Relaxed structures: P-6m2 TaN(10-10) on Pnma CaZrO3(010)

4 cells of TaN(10-10) on 1 of CaZrO3(010), with [0001] along [001]; the film is strained by −1.6% and −3.3% in the plane and +1.1% along its normal. The learned potential PET-MAD placed the film on the substrate, for up to three pairs of terminations. DFT then relaxed up to 6 Å on each side of the interface, with the rest of the substrate held and the rest of the film rigid, and the same atoms of each slab alone.

The interface (10 Ca, 20 N, 30 O, 20 Ta and 10 Zr atoms), relaxed in r2SCAN+rVV10:
90
Lattice="5.572 0 0 0 5.7655 0 0 0 44.8" pbc="T T F"
O 3.321 2.58 6.842
O 5.037 5.459 6.843
Ca 2.929 0.346 7.021
Ca 5.432 3.229 7.022
O 1.045 1.763 8.362
O 1.741 4.645 8.36
Zr 0.021 0.01 8.778
Zr 2.767 2.892 8.778
O 3.823 1.065 9.201
O 4.538 3.946 9.198
O 0.596 0.247 10.82
Ca 5.514 2.579 10.826
O 2.19 3.131 10.82
Ca 2.843 5.461 10.826
O 3.882 1.151 12.35
O 4.475 4.034 12.35
Zr 0 0 12.804
Zr 2.786 2.883 12.804
O 1.096 1.732 13.258
O 1.69 4.615 13.258
Ca 2.711 0.302 14.804
O 3.383 2.644 14.804
Ca 0.075 3.185 14.804
O 4.975 5.527 14.804
O 1.096 1.732 16.349
O 1.69 4.615 16.349
Zr 0 0 16.803
Zr 2.786 2.883 16.803
O 3.882 1.151 17.258
O 4.475 4.034 17.258
O 0.597 0.239 18.803
Ca 5.497 2.581 18.803
O 2.189 3.122 18.803
Ca 2.861 5.464 18.803
O 3.894 1.161 20.32
O 4.463 4.043 20.32
Zr 2.795 2.873 20.796
Zr 5.563 5.755 20.796
O 1.118 1.71 21.262
O 1.668 4.593 21.262
Ca 2.666 0.265 22.819
O 3.442 2.664 22.793
Ca 0.12 3.149 22.818
O 4.915 5.547 22.793
O 1.288 1.582 24.251
O 1.496 4.465 24.251
Zr 5.553 0.068 24.741
Zr 2.804 2.95 24.741
O 4.111 1.409 25.284
O 4.247 4.291 25.284
N 2.716 2.875 27.003
N 0.069 5.758 27.003
N 0.067 2.864 27.064
N 2.717 5.746 27.064
Ta 4.174 1.427 27.509
Ta 4.182 4.31 27.508
Ta 1.392 1.429 27.741
Ta 1.393 4.312 27.741
N 2.798 1.435 29.409
N 5.559 1.422 29.412
N 2.797 4.305 29.412
N 5.559 4.317 29.409
Ta 1.392 2.869 30.289
Ta 4.179 2.87 30.254
Ta 1.393 5.752 30.289
Ta 4.177 5.753 30.254
N 2.785 2.869 31.989
N 5.571 2.869 31.989
N 2.785 5.752 31.989
N 5.571 5.752 31.989
Ta 1.392 1.428 32.851
Ta 4.178 1.428 32.851
Ta 1.392 4.31 32.851
Ta 4.178 4.31 32.851
N 2.783 1.426 34.547
N 5.569 1.426 34.547
N 2.783 4.309 34.547
N 5.569 4.309 34.547
Ta 1.393 2.869 35.408
Ta 4.179 2.869 35.408
Ta 1.393 5.751 35.408
Ta 4.179 5.751 35.408
N 2.783 2.87 37.101
N 5.569 2.87 37.101
N 2.783 5.753 37.101
N 5.569 5.753 37.101
Ta 1.393 1.429 37.977
Ta 4.179 1.429 37.977
Ta 1.393 4.312 37.977
Ta 4.179 4.312 37.977

The strained slab of P-6m2 TaN(10-10) alone (20 N and 20 Ta atoms), relaxed in r2SCAN+rVV10:
40
Lattice="5.572 0 0 0 5.7655 0 0 0 24" pbc="T T F"
N 2.783 2.86 6.511
N 5.569 2.86 6.511
N 2.783 5.743 6.511
N 5.569 5.743 6.511
Ta 1.39 1.419 7.144
Ta 4.176 1.419 7.144
Ta 1.39 4.302 7.144
Ta 4.176 4.302 7.144
N 2.783 1.419 8.9
N 5.569 1.419 8.9
N 2.783 4.302 8.9
N 5.569 4.302 8.9
Ta 1.39 2.861 9.764
Ta 4.176 2.861 9.764
Ta 1.39 5.743 9.764
Ta 4.176 5.743 9.764
N 2.783 2.861 11.483
N 5.569 2.861 11.483
N 2.783 5.744 11.483
N 5.569 5.744 11.483
Ta 1.39 1.419 12.345
Ta 4.176 1.419 12.345
Ta 1.39 4.302 12.345
Ta 4.176 4.302 12.345
N 2.781 1.418 14.041
N 5.567 1.418 14.041
N 2.781 4.301 14.041
N 5.567 4.301 14.041
Ta 1.391 2.86 14.902
Ta 4.177 2.86 14.902
Ta 1.391 5.743 14.902
Ta 4.177 5.743 14.902
N 2.781 2.862 16.595
N 5.567 2.862 16.595
N 2.781 5.745 16.595
N 5.567 5.745 16.595
Ta 1.39 1.421 17.471
Ta 4.176 1.421 17.471
Ta 1.39 4.304 17.471
Ta 4.176 4.304 17.471

The interface (10 Ca, 20 N, 30 O, 20 Ta and 10 Zr atoms), relaxed in r2SCAN+rVV10:
90
Lattice="5.572 0 0 0 5.7655 0 0 0 44.8" pbc="T T F"
O 3.847 1.101 6.524
O 4.512 3.982 6.522
Zr 5.446 0.007 6.947
Zr 2.91 2.891 6.947
O 1.19 1.575 7.303
O 1.596 4.459 7.303
Ca 2.647 0.253 8.742
Ca 0.138 3.135 8.743
O 3.409 2.646 8.859
O 4.949 5.529 8.859
O 1.104 1.714 10.382
O 1.682 4.597 10.382
Zr 2.782 2.864 10.866
Zr 0.004 5.747 10.867
O 3.882 1.151 11.31
O 4.475 4.034 11.31
O 0.597 0.239 12.856
Ca 5.497 2.581 12.856
O 2.189 3.122 12.856
Ca 2.861 5.464 12.856
O 3.882 1.151 14.402
O 4.475 4.034 14.402
Zr 0 0 14.856
Zr 2.786 2.883 14.856
O 1.096 1.732 15.31
O 1.69 4.615 15.31
Ca 2.711 0.302 16.855
O 3.383 2.644 16.855
Ca 0.075 3.185 16.855
O 4.975 5.527 16.855
O 1.096 1.732 18.401
O 1.69 4.615 18.401
Zr 0 0 18.855
Zr 2.786 2.883 18.855
O 3.882 1.151 19.309
O 4.475 4.034 19.309
Ca 5.486 2.58 20.836
O 2.16 3.132 20.83
Ca 2.864 5.457 20.821
O 0.606 0.228 20.878
O 3.885 1.119 22.332
O 4.475 4.038 22.38
Zr 5.543 5.763 22.833
Zr 2.791 2.903 22.893
O 1.095 1.671 23.376
O 1.62 4.582 23.429
O 3.477 2.524 24.67
Ca 0.033 3.149 24.758
Ca 2.638 0.471 24.859
O 4.896 5.442 24.973
Ta 4.994 5.421 26.923
N 0.879 1.101 27.096
N 0.838 3.922 27.11
N 3.551 1.056 27.225
N 3.603 3.966 27.277
Ta 2.21 2.514 27.914
Ta 4.983 2.479 27.969
Ta 2.195 5.378 28.061
N 0.777 2.506 29.647
N 3.614 2.503 29.669
N 0.858 5.387 29.741
N 3.518 5.388 29.767
Ta 4.978 1.056 30.509
Ta 4.977 3.963 30.521
Ta 2.191 1.054 30.562
Ta 2.191 3.949 30.56
N 0.797 1.058 32.256
N 3.583 1.058 32.256
N 0.797 3.941 32.256
N 3.583 3.941 32.256
Ta 2.19 2.499 33.117
Ta 4.976 2.499 33.117
Ta 2.19 5.382 33.117
Ta 4.976 5.382 33.117
N 0.795 2.498 34.813
N 3.581 2.498 34.813
N 0.795 5.381 34.813
N 3.581 5.381 34.813
Ta 2.191 1.058 35.675
Ta 4.978 1.058 35.675
Ta 2.191 3.94 35.675
Ta 4.978 3.94 35.675
N 0.795 1.059 37.367
N 3.581 1.059 37.367
N 0.795 3.942 37.367
N 3.581 3.942 37.367
Ta 2.191 2.501 38.243
Ta 4.977 2.501 38.243
Ta 2.191 5.384 38.243
Ta 4.977 5.384 38.243
